Relaxed structures from a DFT study of ZrCp2Cl2 adsorbed on hydroxylated α-Al2O3(0001), with 15.3 bridging OH per nm²

They can include metastable forms and reference structures, such as a clean host or a free molecule. Learned potentials proposed many of the starting structures, and made any amorphous part.

The free adsorbate (C10Cl2H10Zr), relaxed in r2SCAN+rVV10:
23
C10Cl2H10Zr
Zr -0.234 0.353 -0.55
C 2.04 -0.65 -1.024
C 1.527 -1.318 0.105
C 0.39 -2.063 -0.308
C 0.231 -1.873 -1.699
C 1.233 -0.988 -2.139
H 2.878 0.029 -1.036
H 1.924 -1.27 1.106
H -0.229 -2.684 0.322
H -0.558 -2.286 -2.306
H 1.346 -0.6 -3.139
C 0.242 1.106 1.794
C -0.44 2.193 1.202
C -1.754 1.781 0.91
C -1.902 0.442 1.352
C -0.675 0.027 1.905
H 1.27 1.107 2.125
H -0.009 3.149 0.957
H -2.505 2.363 0.401
H -2.79 -0.161 1.246
H -0.466 -0.941 2.332
Cl 0.74 2.235 -1.716
Cl -2.259 0.05 -1.84

A slab (Al49C10Cl2H31O84Zr), relaxed in r2SCAN+rVV10 with the first 35 atoms held:
177
Lattice="12.5758 0 0 -6.2879 10.891 0 0 0 28" pbc="T T F"
Al 0.001 0 5
Al 8.085 1.556 5
Al 3.594 3.112 5
Al -0.897 4.668 5
Al 7.187 6.224 5
Al 2.696 7.78 5
Al -1.796 9.335 5
O 11.002 0.59 5.137
O 1.299 1.069 5.137
O 3.871 1.453 5.137
O 6.511 2.146 5.137
O 9.383 2.625 5.137
O -0.621 3.009 5.137
O 2.019 3.702 5.137
O 4.892 4.181 5.137
O 7.464 4.565 5.137
O -2.472 5.258 5.137
O 0.401 5.737 5.137
O 2.972 6.121 5.137
O 5.612 6.814 5.137
O -4.091 7.293 5.137
O -1.519 7.677 5.137
O 1.121 8.369 5.137
O 3.994 8.848 5.137
O 6.565 9.233 5.137
O -3.37 9.925 5.137
O -0.498 10.404 5.137
O 2.074 10.789 5.137
Al 5.391 1.038 6.002
Al 0.899 2.594 6.002
Al 8.984 4.149 6.002
Al 4.492 5.705 6.002
Al 0.001 7.261 6.002
Al -4.49 8.817 6.002
Al 3.594 10.373 6.002
Al 2.695 0.521 6.281
Al 10.781 2.075 6.282
Al 6.289 3.631 6.281
Al 1.798 5.187 6.282
Al -2.695 6.742 6.281
Al 5.39 8.299 6.282
Al 0.9 9.854 6.281
O 4.275 0.066 7.278
O 6.791 0.557 7.275
O 9.601 0.931 7.28
O -0.217 1.623 7.281
O 2.296 2.118 7.276
O 5.108 2.489 7.275
O 7.872 3.176 7.28
O 10.383 3.672 7.278
O 0.614 4.048 7.279
O 3.377 4.734 7.28
O 5.891 5.226 7.276
O 8.699 5.601 7.281
O -1.117 6.292 7.283
O 1.398 6.784 7.279
O 4.209 7.156 7.28
O 6.971 7.844 7.281
O -3.093 8.338 7.281
O -0.285 8.711 7.281
O 2.48 9.399 7.281
O 4.996 9.893 7.281
O -4.775 10.268 7.281
Al 8.089 1.551 8.15
Al 7.185 6.221 8.149
Al -1.797 9.339 8.144
Al 0.002 0.003 8.157
Al 3.595 3.11 8.15
Al -0.897 4.668 8.151
Al 2.697 7.777 8.152
Al 5.391 1.042 8.608
Al 0.897 2.601 8.612
Al 8.981 4.144 8.611
Al 4.486 5.702 8.612
Al -0.003 7.266 8.613
Al -4.493 8.819 8.609
Al 3.599 10.371 8.615
O 3.867 1.683 9.444
O 8.368 0.117 9.464
O 11.196 0.468 9.476
O 1.112 0.969 9.463
O 6.705 2.028 9.458
O 9.208 2.516 9.466
O -0.622 3.238 9.466
O 2.201 3.597 9.469
O 4.708 4.073 9.46
O 7.458 4.779 9.463
O -2.292 5.148 9.465
O 0.208 5.639 9.468
O 2.969 6.347 9.464
O 5.794 6.694 9.468
O 8.29 7.188 9.474
O -1.531 7.906 9.473
O 1.304 8.259 9.47
O 3.812 8.743 9.471
O 6.572 9.443 9.473
O -3.189 9.821 9.472
O -0.676 10.297 9.456
Al 2.7 0.555 10.385
Al 10.795 2.067 10.389
Al 6.289 3.607 10.396
Al 1.794 5.191 10.392
Al -2.707 6.743 10.376
Al 5.396 8.29 10.39
Al 0.908 9.853 10.391
Al 0.012 0.002 10.734
Al 8.077 1.57 10.718
Al 3.584 3.144 10.723
Al -0.928 4.701 10.723
Al 7.145 6.197 10.72
Al 2.677 7.801 10.725
Al -1.802 9.375 10.703
O 5.119 2.641 11.536
O 4.097 0.009 11.596
O 6.938 0.445 11.595
H 4.845 0.631 11.624
O 9.618 1.094 11.572
O -0.399 1.543 11.618
O 2.446 2.035 11.592
H 0.362 2.149 11.599
O 7.672 3.086 11.623
O -2.042 3.558 11.613
H 8.426 3.697 11.645
O 0.609 4.239 11.577
O 3.179 4.669 11.618
O 6.022 5.081 11.601
H 3.933 5.284 11.639
O 8.707 5.782 11.556
O -1.348 6.238 11.621
O 1.544 6.677 11.608
H -0.593 6.851 11.649
O 4.218 7.324 11.57
O -3.002 8.294 11.621
O -0.287 8.878 11.573
O 2.272 9.319 11.63
O 5.182 9.764 11.627
O -4.73 10.556 11.628
O 6.746 7.704 11.655
H 7.59 8.168 11.689
H 3.014 9.946 11.663
H -4.317 9.707 11.815
H 2.763 1.682 12.428
H -1.648 3.29 12.447
H 7.272 0.203 12.461
H 9.761 1.369 12.477
H 5.261 2.736 12.481
H 0.738 4.505 12.488
H 6.338 4.794 12.461
H 8.9 5.923 12.481
H 1.911 6.403 12.452
H 4.382 7.577 12.478
H -2.636 8 12.46
H -0.117 9.141 12.477
H 5.584 9.477 12.451
H -2.89 10.551 13.65
H 0.509 2.324 13.709
H 2.614 3.977 13.66
H 0.802 0.046 14.031
C 2.011 3.747 14.53
C 0.909 2.862 14.556
C -3.399 10.489 14.605
Cl 4.792 2.196 14.74
C -4.776 10.713 14.812
C 2.214 4.231 15.845
Zr 2.691 1.743 15.921
C 0.423 2.811 15.892
C -2.804 10.235 15.868
H -1.753 10.072 16.052
H -0.422 2.235 16.238
H 3.011 4.884 16.166
C -5.033 10.604 16.206
C 1.221 3.668 16.679
H -5.992 10.711 16.69
C -3.816 10.282 16.848
H 1.126 3.824 17.742
H -3.675 10.156 17.91
Cl 3.5 2.056 18.18

A slab (Al49C10Cl2H31O84Zr), relaxed in r2SCAN+rVV10 with the first 35 atoms held:
177
Lattice="12.5758 0 0 -6.2879 10.891 0 0 0 28" pbc="T T F"
Al 0.001 0 5
Al 8.085 1.556 5
Al 3.594 3.112 5
Al -0.897 4.668 5
Al 7.187 6.224 5
Al 2.696 7.78 5
Al -1.796 9.335 5
O 11.002 0.59 5.137
O 1.299 1.069 5.137
O 3.871 1.453 5.137
O 6.511 2.146 5.137
O 9.383 2.625 5.137
O -0.621 3.009 5.137
O 2.019 3.702 5.137
O 4.892 4.181 5.137
O 7.464 4.565 5.137
O -2.472 5.258 5.137
O 0.401 5.737 5.137
O 2.972 6.121 5.137
O 5.612 6.814 5.137
O -4.091 7.293 5.137
O -1.519 7.677 5.137
O 1.121 8.369 5.137
O 3.994 8.848 5.137
O 6.565 9.233 5.137
O -3.37 9.925 5.137
O -0.498 10.404 5.137
O 2.074 10.789 5.137
Al 5.391 1.038 6.002
Al 0.899 2.594 6.002
Al 8.984 4.149 6.002
Al 4.492 5.705 6.002
Al 0.001 7.261 6.002
Al -4.49 8.817 6.002
Al 3.594 10.373 6.002
Al 2.696 0.519 6.282
Al 10.78 2.075 6.28
Al 6.289 3.631 6.281
Al 1.797 5.186 6.281
Al -2.694 6.742 6.282
Al 5.392 8.298 6.281
Al 0.897 9.856 6.28
O 4.275 0.067 7.281
O 6.787 0.562 7.275
O 9.6 0.933 7.274
O -0.214 1.619 7.281
O 2.297 2.117 7.277
O 5.105 2.492 7.278
O 7.868 3.178 7.279
O 10.382 3.67 7.276
O 0.613 4.045 7.281
O 3.374 4.736 7.283
O 5.889 5.228 7.279
O 8.699 5.6 7.279
O -1.114 6.288 7.282
O 1.398 6.782 7.281
O 4.206 7.155 7.281
O 6.972 7.843 7.282
O -3.088 8.337 7.282
O -0.285 8.711 7.281
O 2.478 9.4 7.278
O 4.995 9.893 7.276
O -4.771 10.266 7.279
Al 8.086 1.555 8.148
Al 2.694 7.782 8.144
Al 3.593 3.112 8.152
Al -0.901 4.664 8.151
Al 7.188 6.221 8.152
Al -1.795 9.338 8.159
Al -6.282 10.886 8.151
Al 5.386 1.045 8.612
Al 0.894 2.588 8.612
Al 8.977 4.147 8.612
Al 4.486 5.709 8.613
Al -0.004 7.261 8.608
Al -4.485 8.814 8.615
Al 3.596 10.377 8.605
O 8.362 0.129 9.443
O 11.192 0.467 9.466
O 1.121 0.959 9.464
O 3.868 1.683 9.463
O 6.692 2.042 9.467
O 9.199 2.516 9.46
O -0.629 3.222 9.463
O 2.197 3.593 9.466
O 4.698 4.083 9.469
O 7.458 4.789 9.464
O -2.29 5.14 9.468
O 0.204 5.632 9.476
O 2.959 6.352 9.474
O 5.795 6.702 9.47
O 8.303 7.185 9.471
O -1.51 7.888 9.478
O 1.299 8.265 9.471
O 3.816 8.742 9.455
O 6.571 9.451 9.464
O -3.176 9.803 9.474
O -0.685 10.303 9.461
Al 2.71 0.511 10.389
Al 10.779 2.048 10.401
Al 6.283 3.633 10.393
Al 1.783 5.189 10.378
Al -2.688 6.734 10.394
Al 5.399 8.295 10.387
Al 0.901 9.891 10.377
Al -0.008 0.014 10.722
Al 8.077 1.588 10.718
Al 3.558 3.145 10.723
Al -0.943 4.637 10.723
Al 7.168 6.242 10.725
Al 2.689 7.823 10.703
Al -1.785 9.341 10.739
O 6.933 0.478 11.58
H 4.837 0.601 11.638
O 9.605 1.079 11.556
O -0.415 1.529 11.62
O 2.447 2.002 11.614
H 0.336 2.143 11.648
O 5.095 2.679 11.577
O 7.665 3.108 11.62
O 10.506 3.522 11.597
H 8.419 3.723 11.65
O 0.621 4.228 11.555
O 3.142 4.683 11.621
O 6.034 5.119 11.608
O 8.708 5.765 11.57
O 1.487 6.743 11.62
O 4.202 7.326 11.574
O 6.768 7.762 11.63
O -2.908 8.209 11.622
O -0.239 8.999 11.645
O 2.299 9.356 11.579
O 5.158 9.77 11.617
H 3.036 9.991 11.586
O -4.755 10.428 11.571
O -2.204 10.877 11.618
H 3.897 5.295 11.65
O -1.343 6.142 11.661
H -0.498 6.602 11.705
H 7.518 8.38 11.652
H 0.172 8.136 11.771
H 7.258 0.11 12.405
H 2.845 1.723 12.443
H 5.582 9.476 12.428
H 9.749 1.299 12.483
H 5.217 2.937 12.491
H -1.8 3.262 12.481
H 0.817 4.344 12.483
H 6.402 4.846 12.451
H 8.877 6.006 12.48
H 1.854 6.457 12.462
H 4.357 7.596 12.479
H -2.522 7.944 12.46
H -4.598 10.699 12.475
H 6.962 2.271 13.531
H 0.987 9.152 13.727
H 3.555 9.833 13.828
H 5.566 -0.001 13.878
C 6.521 1.926 14.459
C 5.823 0.713 14.649
C 1.585 9.207 14.626
C 2.957 9.537 14.676
Cl 9.728 1.804 14.752
C 6.61 2.58 15.716
Zr 8 0.484 15.899
H 7.128 3.507 15.91
C 5.492 0.613 16.028
C 1.16 8.931 15.955
C 3.378 9.479 16.026
H 0.167 8.631 16.252
H 4.36 9.729 16.398
H -1.341 10.698 16.495
C 5.957 1.78 16.675
C 2.272 9.081 16.811
H 5.88 1.992 17.729
H 2.268 8.967 17.883
Cl 8.63 1.048 18.166

A slab (Al49C10Cl2H31O84Zr), relaxed in r2SCAN+rVV10 with the first 35 atoms held:
177
Lattice="12.5758 0 0 -6.2879 10.891 0 0 0 28" pbc="T T F"
Al 0.001 0 5
Al 8.085 1.556 5
Al 3.594 3.112 5
Al -0.897 4.668 5
Al 7.187 6.224 5
Al 2.696 7.78 5
Al -1.796 9.335 5
O 11.002 0.59 5.137
O 1.299 1.069 5.137
O 3.871 1.453 5.137
O 6.511 2.146 5.137
O 9.383 2.625 5.137
O -0.621 3.009 5.137
O 2.019 3.702 5.137
O 4.892 4.181 5.137
O 7.464 4.565 5.137
O -2.472 5.258 5.137
O 0.401 5.737 5.137
O 2.972 6.121 5.137
O 5.612 6.814 5.137
O -4.091 7.293 5.137
O -1.519 7.677 5.137
O 1.121 8.369 5.137
O 3.994 8.848 5.137
O 6.565 9.233 5.137
O -3.37 9.925 5.137
O -0.498 10.404 5.137
O 2.074 10.789 5.137
Al 5.391 1.038 6.002
Al 0.899 2.594 6.002
Al 8.984 4.149 6.002
Al 4.492 5.705 6.002
Al 0.001 7.261 6.002
Al -4.49 8.817 6.002
Al 3.594 10.373 6.002
Al 2.694 0.521 6.281
Al 10.78 2.075 6.282
Al 6.289 3.63 6.28
Al 1.797 5.187 6.282
Al -2.694 6.741 6.28
Al 5.39 8.298 6.281
Al 0.9 9.854 6.281
O 4.275 0.066 7.28
O 6.791 0.557 7.276
O 9.601 0.93 7.278
O -0.217 1.622 7.283
O 2.296 2.116 7.278
O 5.107 2.489 7.277
O 7.87 3.176 7.279
O 10.383 3.672 7.277
O 0.614 4.047 7.28
O 3.377 4.733 7.281
O 5.89 5.225 7.276
O 8.699 5.601 7.278
O -1.116 6.292 7.282
O 1.398 6.783 7.279
O 4.208 7.156 7.279
O 6.971 7.843 7.28
O -3.093 8.338 7.282
O -0.285 8.711 7.282
O 2.479 9.399 7.281
O 4.995 9.893 7.281
O -4.775 10.268 7.281
Al 8.09 1.552 8.149
Al 7.186 6.22 8.146
Al -1.796 9.338 8.147
Al 0.001 0.002 8.158
Al 3.594 3.109 8.154
Al -0.898 4.668 8.154
Al 2.696 7.777 8.152
Al 5.39 1.04 8.607
Al 0.893 2.599 8.615
Al 8.984 4.143 8.611
Al 4.485 5.702 8.61
Al -0.004 7.264 8.613
Al -4.492 8.818 8.608
Al 3.598 10.371 8.615
O 8.366 0.115 9.466
O 11.19 0.466 9.48
O 1.112 0.967 9.465
O 3.873 1.684 9.456
O 6.699 2.026 9.46
O 9.202 2.511 9.459
O -0.624 3.237 9.468
O 2.203 3.593 9.47
O 4.707 4.074 9.465
O 7.459 4.78 9.457
O -2.29 5.153 9.46
O 0.208 5.639 9.469
O 2.969 6.345 9.462
O 5.794 6.694 9.465
O 8.291 7.187 9.472
O -1.53 7.906 9.475
O 1.303 8.258 9.471
O 3.81 8.74 9.467
O 6.573 9.443 9.469
O -3.191 9.821 9.475
O -0.678 10.297 9.459
Al 2.7 0.552 10.387
Al 10.787 2.065 10.406
Al 6.29 3.609 10.384
Al 1.796 5.19 10.387
Al -2.705 6.741 10.375
Al 5.394 8.289 10.384
Al 0.905 9.85 10.39
Al 0.011 0.003 10.735
Al 8.072 1.567 10.715
Al 3.579 3.146 10.733
Al -0.925 4.695 10.727
Al 7.146 6.201 10.714
Al 2.677 7.799 10.726
Al -1.804 9.375 10.709
O 4.091 0.005 11.608
O 6.938 0.44 11.602
H 4.844 0.62 11.632
O 9.598 1.115 11.604
O -0.413 1.535 11.617
O 2.449 2.027 11.602
H 0.332 2.158 11.611
O 5.118 2.642 11.56
O 7.664 3.089 11.613
O 10.513 3.568 11.578
H 8.425 3.694 11.633
O 0.618 4.232 11.568
O 3.171 4.667 11.626
O 6.03 5.081 11.606
O 8.705 5.782 11.553
O -1.345 6.231 11.63
O 1.546 6.674 11.611
O 4.218 7.321 11.568
O 6.746 7.705 11.649
O -3.001 8.287 11.619
O -0.287 8.875 11.574
O 2.274 9.32 11.631
O 5.18 9.754 11.611
O -4.734 10.556 11.641
H 3.919 5.287 11.652
H -0.589 6.844 11.655
H 7.586 8.177 11.676
H 3.016 9.947 11.656
H -4.305 9.716 11.837
H 7.323 0.185 12.445
H 2.791 1.628 12.406
H 6.407 4.806 12.445
H 1.931 6.391 12.444
H 5.575 9.459 12.436
H 9.668 1.505 12.482
H 5.297 2.871 12.472
H -1.863 3.339 12.491
H 0.802 4.501 12.468
H 8.9 5.905 12.481
H 4.384 7.572 12.477
H -2.629 7.992 12.455
H -0.121 9.153 12.475
H 1.044 2.599 13.523
H 4.312 10.838 13.624
H 0.669 0.048 13.869
H -0.678 4.565 14.182
C 0.867 2.987 14.514
C 4.854 10.704 14.547
Cl 9.697 2.652 14.629
C 6.258 10.768 14.679
C -0.027 4.031 14.86
C 1.499 2.554 15.707
H 2.253 1.785 15.774
C 4.297 10.484 15.831
Zr -0.911 1.88 15.886
H 3.244 10.437 16.066
C -6.007 10.577 16.055
C 0.026 4.214 16.256
H -5.019 10.555 16.488
C 0.975 3.302 16.782
H -0.578 4.896 16.834
C 5.358 10.387 16.756
H 1.224 3.184 17.825
H 5.258 10.248 17.82
Cl 10.798 2.217 18.119

A slab (Al49C10Cl2H31O84Zr), relaxed in r2SCAN+rVV10 with the first 35 atoms held:
177
Lattice="12.5758 0 0 -6.2879 10.891 0 0 0 28" pbc="T T F"
Al 0.001 0 5
Al 8.085 1.556 5
Al 3.594 3.112 5
Al -0.897 4.668 5
Al 7.187 6.224 5
Al 2.696 7.78 5
Al -1.796 9.335 5
O 11.002 0.59 5.137
O 1.299 1.069 5.137
O 3.871 1.453 5.137
O 6.511 2.146 5.137
O 9.383 2.625 5.137
O -0.621 3.009 5.137
O 2.019 3.702 5.137
O 4.892 4.181 5.137
O 7.464 4.565 5.137
O -2.472 5.258 5.137
O 0.401 5.737 5.137
O 2.972 6.121 5.137
O 5.612 6.814 5.137
O -4.091 7.293 5.137
O -1.519 7.677 5.137
O 1.121 8.369 5.137
O 3.994 8.848 5.137
O 6.565 9.233 5.137
O -3.37 9.925 5.137
O -0.498 10.404 5.137
O 2.074 10.789 5.137
Al 5.391 1.038 6.002
Al 0.899 2.594 6.002
Al 8.984 4.149 6.002
Al 4.492 5.705 6.002
Al 0.001 7.261 6.002
Al -4.49 8.817 6.002
Al 3.594 10.373 6.002
Al 2.695 0.519 6.28
Al 10.78 2.075 6.281
Al 6.289 3.631 6.281
Al 1.797 5.187 6.281
Al -2.694 6.742 6.281
Al 5.391 8.299 6.281
Al 0.899 9.854 6.281
O 4.276 0.066 7.279
O 6.79 0.559 7.279
O 9.597 0.932 7.281
O -0.217 1.621 7.28
O 2.297 2.114 7.276
O 5.107 2.489 7.279
O 7.869 3.177 7.282
O 10.381 3.671 7.278
O 0.615 4.045 7.278
O 3.378 4.734 7.279
O 5.891 5.226 7.277
O 8.7 5.6 7.279
O -1.115 6.289 7.28
O 1.399 6.784 7.28
O 4.208 7.157 7.28
O 6.971 7.845 7.28
O -3.091 8.339 7.277
O -0.282 8.712 7.28
O 2.478 9.4 7.283
O 4.992 9.894 7.279
O -4.775 10.268 7.278
Al 3.593 3.11 8.149
Al 7.189 6.222 8.149
Al -1.794 9.335 8.148
Al 0.002 -0.001 8.152
Al 8.086 1.555 8.153
Al -0.897 4.666 8.152
Al 2.696 7.778 8.153
Al 5.388 1.039 8.611
Al 0.895 2.594 8.612
Al 8.982 4.149 8.613
Al 4.49 5.705 8.609
Al -0.002 7.262 8.611
Al -4.492 8.818 8.61
Al 3.591 10.373 8.613
O 8.361 0.118 9.47
O 11.185 0.476 9.47
O 1.112 0.964 9.465
O 3.868 1.676 9.463
O 6.696 2.032 9.469
O 9.198 2.52 9.469
O -0.626 3.231 9.459
O 2.206 3.59 9.46
O 4.709 4.076 9.465
O 7.464 4.787 9.465
O -2.288 5.145 9.469
O 0.213 5.632 9.462
O 2.969 6.344 9.462
O 5.802 6.7 9.461
O 8.3 7.188 9.466
O -1.521 7.901 9.463
O 1.303 8.257 9.48
O 3.806 8.742 9.469
O 6.565 9.456 9.462
O -3.188 9.815 9.464
O -0.684 10.301 9.464
Al 2.694 0.519 10.39
Al 10.783 2.075 10.392
Al 6.291 3.628 10.387
Al 1.793 5.181 10.384
Al -2.693 6.74 10.387
Al 5.396 8.297 10.376
Al 0.897 9.853 10.393
Al 12.553 0.021 10.724
Al 8.066 1.576 10.725
Al 3.572 3.129 10.717
Al -0.914 4.685 10.725
Al 7.168 6.242 10.72
Al 2.681 7.793 10.728
Al -1.824 9.358 10.713
O 4.232 7.31 11.545
O 6.941 0.443 11.614
H 4.813 0.607 11.649
O 9.605 1.101 11.576
O -0.422 1.542 11.626
O 2.44 2.007 11.602
H 0.331 2.158 11.65
O 5.113 2.655 11.566
O 7.662 3.098 11.63
O -2.038 3.558 11.617
O 0.631 4.217 11.551
O 3.188 4.663 11.612
O 6.04 5.113 11.611
H 3.947 5.271 11.571
O 8.708 5.768 11.57
O -1.313 6.217 11.622
O 1.547 6.67 11.611
H -0.558 6.83 11.612
O 6.764 7.763 11.627
O -2.947 8.225 11.605
O -0.288 8.893 11.578
O 2.284 9.316 11.641
O 5.143 9.774 11.611
O -4.77 10.436 11.569
O -2.223 10.877 11.625
H 8.415 3.713 11.654
H 7.519 8.376 11.652
H 3.038 9.933 11.652
H 7.326 0.171 12.45
H 6.433 4.83 12.441
H 1.882 6.334 12.446
H -2.563 7.96 12.443
H 5.549 9.477 12.43
H 9.773 1.382 12.475
H 2.797 1.746 12.454
H 5.282 2.902 12.474
H -1.641 3.29 12.45
H 0.796 4.375 12.485
H 8.868 6.029 12.476
H 4.491 7.461 12.453
H -0.206 9.216 12.476
H -4.601 10.689 12.476
H 1.463 8.543 13.588
H 3.667 5.581 13.665
H -0.585 6.831 13.819
H 3.724 8.222 14.275
C 0.905 8.338 14.495
C 3.806 6.023 14.644
C -0.191 7.45 14.613
Cl 0.934 4.497 14.812
C 3.833 7.397 14.965
C 1.126 8.921 15.775
H 3.928 4.218 15.944
C 3.952 5.293 15.853
Zr 1.72 6.499 15.979
C -0.624 7.462 15.958
H 1.883 9.652 16.014
H -1.407 6.85 16.38
C 3.978 7.517 16.373
C 0.179 8.384 16.671
C 4.078 6.212 16.911
H 4.032 8.438 16.933
H 0.106 8.6 17.725
H 4.17 5.967 17.956
Cl 1.243 5.817 18.249

A slab (Al49C10Cl2H31O84Zr), relaxed in r2SCAN+rVV10 with the first 35 atoms held:
177
Lattice="12.5758 0 0 -6.2879 10.891 0 0 0 28" pbc="T T F"
Al 0.001 0 5
Al 8.085 1.556 5
Al 3.594 3.112 5
Al -0.897 4.668 5
Al 7.187 6.224 5
Al 2.696 7.78 5
Al -1.796 9.335 5
O 11.002 0.59 5.137
O 1.299 1.069 5.137
O 3.871 1.453 5.137
O 6.511 2.146 5.137
O 9.383 2.625 5.137
O -0.621 3.009 5.137
O 2.019 3.702 5.137
O 4.892 4.181 5.137
O 7.464 4.565 5.137
O -2.472 5.258 5.137
O 0.401 5.737 5.137
O 2.972 6.121 5.137
O 5.612 6.814 5.137
O -4.091 7.293 5.137
O -1.519 7.677 5.137
O 1.121 8.369 5.137
O 3.994 8.848 5.137
O 6.565 9.233 5.137
O -3.37 9.925 5.137
O -0.498 10.404 5.137
O 2.074 10.789 5.137
Al 5.391 1.038 6.002
Al 0.899 2.594 6.002
Al 8.984 4.149 6.002
Al 4.492 5.705 6.002
Al 0.001 7.261 6.002
Al -4.49 8.817 6.002
Al 3.594 10.373 6.002
Al 2.696 0.52 6.281
Al 10.78 2.075 6.281
Al 6.289 3.631 6.281
Al 1.797 5.187 6.281
Al -2.694 6.743 6.28
Al 5.39 8.299 6.281
Al 0.899 9.854 6.281
O 4.274 0.066 7.281
O 6.789 0.56 7.278
O 9.598 0.933 7.279
O -0.216 1.622 7.28
O 2.298 2.115 7.278
O 5.106 2.489 7.279
O 7.869 3.177 7.282
O 10.382 3.671 7.279
O 0.615 4.044 7.279
O 3.377 4.733 7.281
O 5.891 5.228 7.279
O 8.7 5.601 7.279
O -1.114 6.288 7.279
O 1.4 6.781 7.277
O 4.208 7.156 7.28
O 6.969 7.845 7.281
O -3.093 8.34 7.277
O -0.283 8.711 7.277
O 2.48 9.401 7.279
O 4.993 9.895 7.278
O -4.775 10.268 7.28
Al 0 0 8.149
Al 7.189 6.223 8.148
Al -1.794 9.333 8.149
Al 8.085 1.554 8.154
Al 3.595 3.11 8.152
Al -0.896 4.667 8.15
Al 2.695 7.779 8.15
Al 5.388 1.037 8.612
Al 0.897 2.595 8.612
Al 8.981 4.148 8.611
Al 4.488 5.706 8.612
Al 0 7.262 8.612
Al -4.494 8.82 8.609
Al 3.589 10.374 8.612
O 8.359 0.121 9.464
O 11.186 0.478 9.466
O 1.113 0.965 9.465
O 3.869 1.678 9.465
O 6.694 2.035 9.468
O 9.196 2.52 9.468
O -0.623 3.231 9.464
O 2.204 3.59 9.469
O 4.707 4.078 9.468
O 7.463 4.79 9.463
O -2.29 5.144 9.469
O 0.214 5.63 9.466
O 2.971 6.344 9.466
O 5.796 6.702 9.472
O 8.299 7.193 9.466
O -1.526 7.896 9.454
O 1.309 8.258 9.46
O 3.809 8.744 9.465
O 6.564 9.454 9.466
O -3.189 9.811 9.475
O -0.686 10.297 9.46
Al 2.698 0.519 10.39
Al 10.778 2.072 10.389
Al 6.29 3.629 10.386
Al 1.799 5.186 10.392
Al -2.69 6.742 10.38
Al 5.387 8.298 10.389
Al 0.899 9.852 10.394
Al 12.554 0.022 10.717
Al 8.061 1.573 10.729
Al 3.572 3.134 10.725
Al -0.917 4.682 10.72
Al 7.164 6.242 10.714
Al 2.672 7.801 10.72
Al -1.812 9.353 10.718
O -0.27 8.879 11.539
O 6.928 0.446 11.602
H 4.838 0.594 11.642
O 9.605 1.099 11.568
O -0.422 1.541 11.627
O 2.447 2 11.611
H 0.329 2.158 11.649
O 5.114 2.661 11.569
O 7.663 3.099 11.63
O -2.045 3.557 11.614
O 0.622 4.209 11.569
O 3.168 4.654 11.631
O 6.05 5.113 11.62
O 8.706 5.777 11.568
O -1.316 6.204 11.625
O 1.538 6.672 11.599
H -0.558 6.815 11.648
O 4.214 7.325 11.573
O 6.778 7.769 11.632
O -2.918 8.218 11.635
H 7.521 8.397 11.599
O 2.274 9.32 11.625
O 5.142 9.78 11.608
O -4.771 10.439 11.574
O -2.211 10.879 11.623
H 8.422 3.705 11.66
H 3.916 5.274 11.662
H 3.022 9.94 11.651
H 2.83 1.724 12.447
H -1.657 3.263 12.442
H 6.473 4.795 12.422
H 8.837 6.125 12.448
H -2.45 7.932 12.427
H 5.525 9.518 12.449
H 7.261 0.152 12.453
H 9.769 1.339 12.479
H 5.281 2.915 12.476
H 0.797 4.458 12.476
H 1.885 6.422 12.459
H 4.353 7.61 12.476
H -0.112 8.984 12.479
H -4.654 10.733 12.479
H -2.183 5.728 13.724
H -4.891 8.518 13.721
H -2.774 10.149 13.685
H 7.777 6.196 14.276
C -4.489 9.047 14.575
C -3.379 9.923 14.555
C -2.658 5.72 14.7
Cl -0.666 8.265 14.712
C 8.56 5.979 14.989
C -1.992 5.489 15.931
C -4.989 9.008 15.906
C -3.181 10.406 15.869
H -0.935 5.307 16.05
Zr -2.736 7.914 15.963
H 3.908 0.162 16.194
H 6.732 8.443 16.246
C 8.39 5.915 16.399
C -4.187 9.856 16.697
H 7.464 6.056 16.935
C -2.937 5.585 16.971
H -4.288 10.018 17.759
H -2.732 5.485 18.024
Cl -1.865 8.285 18.189
